Relaxed surfaces of CaFe6Ga6 (Immm)

Miller indices refer to the conventional cell with roughly a = 5.0 Å, b = 8.6 Å, c = 8.7 Å. A slab's termination, or an adsorbate's site, needn't be the most stable one. Unless it was free, the lattice is the bulk crystal's, which may come from another functional.

A (010) slab (4 Ca, 24 Fe and 24 Ga atoms, net moment 1.5 μB), relaxed in r2SCAN with the first 26 atoms held:
52
Lattice="5.0472 0 0 0 8.6685 0 0 0 30.6625" pbc="T T F"
Ga 2.524 4.334 11.792
Fe 2.524 0 12.42
Fe 1.262 2.167 12.447
Fe 3.785 2.167 12.447
Fe 1.262 6.501 12.447
Fe 3.785 6.501 12.447
Fe 0 4.334 12.474
Ga 0 0 13.102
Ga 2.524 1.359 14.588
Ga 0 2.746 14.588
Ca 2.524 4.334 14.588
Ga 0 5.923 14.588
Ga 2.524 7.309 14.588
Ga 0 0 16.074
Fe 1.262 2.167 16.729
Fe 3.785 2.167 16.729
Fe 0 4.334 16.702
Fe 1.262 6.501 16.729
Fe 3.785 6.501 16.729
Fe 2.524 0 16.757
Ga 2.524 4.334 17.384
Ca 0 0 18.87
Ga 2.524 1.589 18.87
Ga 0 2.975 18.87
Ga 0 5.693 18.87
Ga 2.524 7.08 18.87
Ga 0 0 7.406
Ga 2.524 4.334 7.959
Fe 1.228 2.134 8.184
Fe 3.819 2.134 8.184
Fe 0 4.334 8.206
Fe 1.228 6.534 8.184
Fe 3.819 6.534 8.184
Fe 2.524 0 8.251
Ca 0 0 10.255
Ga 2.524 1.64 10.32
Ga 0 2.983 10.331
Ga 0 5.685 10.331
Ga 2.524 7.029 10.32
Ga 2.524 4.334 20.75
Fe 2.524 0 20.926
Fe 1.254 2.159 20.981
Fe 3.793 2.159 20.981
Fe 0 4.334 21.035
Fe 1.254 6.509 20.981
Fe 3.793 6.509 20.981
Ga 0 0 21.668
Ga 2.524 1.318 23.136
Ga 0 2.673 23.122
Ga 0 5.995 23.122
Ga 2.524 7.351 23.136
Ca 2.524 4.334 23.797

A (001) slab (4 Ca, 24 Fe and 24 Ga atoms), relaxed in r2SCAN with the first 26 atoms held:
52
Lattice="5.0472 0 0 0 8.5644 0 0 0 30.998" pbc="T T F"
Ga 2.524 4.282 11.844
Ga 2.524 0 12.074
Fe 1.262 2.141 12.652
Fe 3.785 2.141 12.652
Fe 1.262 6.423 12.652
Fe 3.785 6.423 12.652
Ga 0 4.282 13.231
Ga 0 0 13.46
Ga 2.524 1.486 14.819
Fe 0 2.168 14.819
Ca 2.524 4.282 14.819
Fe 0 6.396 14.819
Ga 2.524 7.078 14.819
Ga 0 0 16.179
Ga 0 4.282 16.408
Fe 1.262 2.141 16.987
Fe 3.785 2.141 16.987
Fe 1.262 6.423 16.987
Fe 3.785 6.423 16.987
Ga 2.524 0 17.565
Ga 2.524 4.282 17.795
Ca 0 0 19.154
Fe 2.524 2.114 19.154
Ga 0 2.796 19.154
Ga 0 5.769 19.154
Fe 2.524 6.451 19.154
Ga 0 -0.001 7.596
Ga 0 4.282 7.946
Fe 1.228 2.123 8.363
Fe 3.82 2.123 8.363
Fe 1.227 6.44 8.363
Fe 3.82 6.44 8.363
Ga 2.524 -0.001 8.67
Ga 2.524 4.282 8.903
Ca 0 0 10.49
Fe 2.524 2.113 10.454
Ga 0 2.856 10.525
Ga 0 5.708 10.525
Fe 2.524 6.45 10.454
Ga 2.524 4.282 20.586
Ga 2.524 0 20.715
Fe 1.25 2.142 21.316
Fe 3.798 2.142 21.316
Fe 1.25 6.422 21.316
Fe 3.798 6.422 21.316
Ga 0 4.282 21.976
Ga 0 0 22.136
Ga 2.524 1.305 23.437
Fe 0 2.147 23.397
Fe 0 6.417 23.397
Ga 2.524 7.26 23.437
Ca 2.524 4.282 23.806

A (110) slab (6 Ca, 36 Fe and 36 Ga atoms), relaxed in r2SCAN with the first 30 atoms held:
78
Lattice="8.6685 0 0 0 9.941 0 0 0 27.7464" pbc="T T F"
Fe 0 3.102 11.54
Fe 4.334 8.073 11.54
Ga 4.334 2.562 11.858
Ga 0 7.532 11.858
Ga 1.589 1.281 12.613
Ga 7.08 1.281 12.613
Fe 2.167 3.767 12.613
Fe 6.501 3.767 12.613
Ga 2.746 6.252 12.613
Ga 5.923 6.252 12.613
Fe 2.167 8.737 12.613
Fe 6.501 8.737 12.613
Ga 4.334 0.001 13.368
Ga 0 4.971 13.368
Fe 4.334 4.431 13.686
Fe 0 9.401 13.686
Fe 2.167 0.077 14.787
Fe 6.501 0.077 14.787
Ca 0 2.563 14.787
Ga 2.975 2.563 14.787
Ga 5.693 2.563 14.787
Fe 2.167 5.048 14.787
Fe 6.501 5.048 14.787
Ga 1.359 7.533 14.787
Ca 4.334 7.533 14.787
Ga 7.309 7.533 14.787
Fe 4.334 0.694 15.888
Fe 0 5.665 15.888
Ga 0 0.154 16.207
Ga 4.334 5.124 16.207
Ga 0 4.928 7.804
Ga 4.334 9.899 7.804
Ga 2.493 3.682 8.174
Ga 6.175 3.682 8.174
Ga 1.841 8.653 8.174
Ga 6.828 8.653 8.174
Fe 2.167 1.195 8.365
Fe 6.502 1.195 8.365
Fe 2.167 6.165 8.365
Fe 6.501 6.165 8.365
Ga 0 2.495 8.874
Ga 4.334 7.465 8.874
Fe 4.334 1.978 9.274
Fe 0 6.948 9.274
Ca 4.334 4.956 10.28
Ca 0 9.926 10.28
Fe 2.147 2.464 10.443
Fe 6.521 2.464 10.443
Fe 2.187 7.435 10.443
Fe 6.481 7.435 10.443
Ga 2.983 0.014 10.493
Ga 5.685 0.014 10.493
Ga 1.351 4.985 10.493
Ga 7.318 4.985 10.493
Fe 2.151 1.38 16.932
Fe 6.518 1.38 16.932
Fe 2.184 6.351 16.932
Fe 6.485 6.351 16.932
Ga 1.496 3.901 17.022
Ga 7.172 3.901 17.022
Ga 2.838 8.872 17.022
Ga 5.83 8.872 17.022
Ga 4.334 2.239 17.799
Ga 0 7.21 17.799
Fe 0 2.042 18.041
Fe 4.334 7.013 18.041
Ga 1.368 0.173 19.096
Ga 7.301 0.173 19.096
Fe 2.21 2.626 19.079
Fe 6.458 2.626 19.079
Ga 2.967 5.144 19.096
Ga 5.702 5.144 19.096
Fe 2.124 7.597 19.079
Fe 6.545 7.597 19.079
Ca 0 4.856 19.766
Ca 4.334 9.827 19.766
Fe 4.334 3.264 20.04
Fe 0 8.234 20.04
